Relaxed surfaces of NaSi12Al12La6O20Th8Ca (R-3m)

Miller indices refer to the conventional cell with roughly a = 4.1 Å, c = 228.4 Å. A slab's termination, or an adsorbate's site, needn't be the most stable one. Unless it was free, the lattice is the bulk crystal's, which may come from another functional.

A (0001) slab (12 Al, 1 Ca, 6 La, 1 Na, 20 O, 12 Si and 8 Th atoms), relaxed in r2SCAN with the first 53 atoms held:
60
Lattice="4.063 0 0 -2.0315 3.5187 0 0 0 89.7167" pbc="T T F"
Al 2.032 1.173 12.347
Si 0 2.346 13.198
La 0 0 15.11
Si 0 2.346 17.145
Al 2.032 1.173 17.907
Al 0 2.346 19.705
Si 2.032 1.173 20.475
La 0 0 22.718
O 0 2.346 23.382
O 0 0 25.072
Th 0 2.346 25.821
O 2.032 1.173 26.592
O 0 2.346 28.187
Th 2.032 1.173 28.971
O 0 0 29.74
O 2.032 1.173 31.346
Th 0 0 32.127
O 0 2.346 32.899
O 0 0 34.495
Th 0 2.346 35.277
O 2.032 1.173 36.015
O 0 2.346 37.701
La 2.032 1.173 38.379
Si 0 0 40.604
Al 0 2.346 41.39
Al 0 0 43.19
Si 0 2.346 43.97
Ca 2.032 1.173 45.868
Si 0 0 47.767
Al 0 2.346 48.547
Al 0 0 50.347
Si 0 2.346 51.133
La 2.032 1.173 53.358
O 0 0 54.036
O 2.032 1.173 55.722
Th 0 0 56.46
O 0 2.346 57.242
O 0 0 58.838
Th 0 2.346 59.61
O 2.032 1.173 60.391
O 0 2.346 61.997
Th 2.032 1.173 62.766
O 0 0 63.55
O 2.032 1.173 65.145
Th 0 0 65.916
O 0 2.346 66.665
O 0 0 68.355
La 0 2.346 69.019
Si 2.032 1.173 71.262
Al 0 0 72.032
Al 2.032 1.173 73.83
Si 0 0 74.592
La 0 2.346 76.627
Na 0 0 8.083
Si 2.032 1.173 9.814
Al 0 2.346 10.564
Si 0 0 78.508
Al 2.032 1.173 79.404
Al 0 0 81.333
Si 2.032 1.173 81.924

A (0001) slab (24 Al, 2 Ca, 12 La, 2 Na, 40 O, 24 Si and 16 Th atoms), relaxed in r2SCAN:
120
Lattice="4.063 0 0 0 7.0374 0 0 0 91.7369" pbc="T T F"
Na 0 0.006 8.205
Si 2.032 1.194 9.833
Si 0 4.687 9.823
Al 0 2.372 10.487
Al 2.032 5.852 10.532
Al 2.032 1.158 12.345
Al 0 4.712 12.337
Si 0 2.35 13.167
Si 2.032 5.866 13.225
La 0 0.005 15.12
La 2.032 3.515 15.107
Si 0 2.349 17.143
Si 2.032 5.863 17.144
Al 2.032 1.172 17.903
Al 0 4.693 17.907
Al 0 2.349 19.705
Al 2.032 5.865 19.705
Si 2.032 1.175 20.47
Si 0 4.693 20.475
La 0 0.002 22.719
La 2.032 3.521 22.718
O 0 2.347 23.381
O 2.032 5.867 23.381
O 0 0.002 25.072
O 2.032 3.521 25.072
Th 0 2.348 25.821
Th 2.032 5.866 25.821
O 2.032 1.175 26.591
O 0 4.693 26.591
O 0 2.348 28.187
O 2.032 5.866 28.187
Th 2.032 1.175 28.971
Th 0 4.693 28.972
O 0 0.002 29.741
O 2.032 3.52 29.74
O 2.032 1.175 31.347
O 0 4.693 31.346
Th 0 0.002 32.128
Th 2.032 3.52 32.128
O 0 2.348 32.9
O 2.032 5.866 32.9
O 0 0.002 34.496
O 2.032 3.52 34.496
Th 0 2.347 35.279
Th 2.032 5.866 35.279
O 2.032 1.175 36.016
O 0 4.693 36.016
O 0 2.347 37.702
O 2.032 5.866 37.702
La 2.032 1.174 38.381
La 0 4.693 38.381
Si 0 0.001 40.605
Si 2.032 3.52 40.605
Al 0 2.347 41.39
Al 2.032 5.866 41.39
Al 0 0 43.191
Al 2.032 3.519 43.191
Si 0 2.346 43.97
Si 2.032 5.865 43.97
Ca 2.032 1.173 45.868
Ca 0 4.692 45.868
Si 0 0 47.767
Si 2.032 3.518 47.767
Al 0 2.346 48.546
Al 2.032 5.865 48.546
Al 2.032 3.517 50.347
Al 0 7.036 50.347
Si 0 2.345 51.132
Si 2.032 5.863 51.132
La 2.032 1.172 53.356
La 0 4.69 53.356
O 2.032 3.517 54.035
O 0 7.036 54.035
O 2.032 1.171 55.721
O 0 4.69 55.721
Th 2.032 3.517 56.458
Th 0 7.036 56.458
O 0 2.344 57.241
O 2.032 5.863 57.241
O 2.032 3.517 58.837
O 0 7.036 58.837
Th 0 2.344 59.609
Th 2.032 5.863 59.609
O 2.032 1.171 60.39
O 0 4.69 60.391
O 0 2.344 61.996
O 2.032 5.863 61.996
Th 2.032 1.171 62.766
Th 0 4.69 62.765
O 2.032 3.517 63.55
O 0 7.036 63.55
O 2.032 1.171 65.146
O 0 4.69 65.146
Th 2.032 3.517 65.916
Th 0 7.036 65.916
O 0 2.344 66.665
O 2.032 5.863 66.665
O 2.032 3.516 68.356
O 0 7.036 68.356
La 0 2.344 69.018
La 2.032 5.862 69.019
Si 2.032 1.171 71.267
Si 0 4.69 71.262
Al 2.032 3.518 72.032
Al 0 7.034 72.032
Al 2.032 1.174 73.834
Al 0 4.69 73.83
Si 2.032 3.52 74.593
Si 0 7.034 74.594
La 0 2.34 76.617
La 2.032 5.868 76.63
Si 2.032 3.517 78.512
Si 0 7.033 78.57
Al 2.032 1.187 79.392
Al 0 4.672 79.4
Al 2.032 3.531 81.205
Al 0 7.011 81.25
Si 2.032 1.152 81.904
Si 0 4.696 81.914
Na 0 2.34 83.532
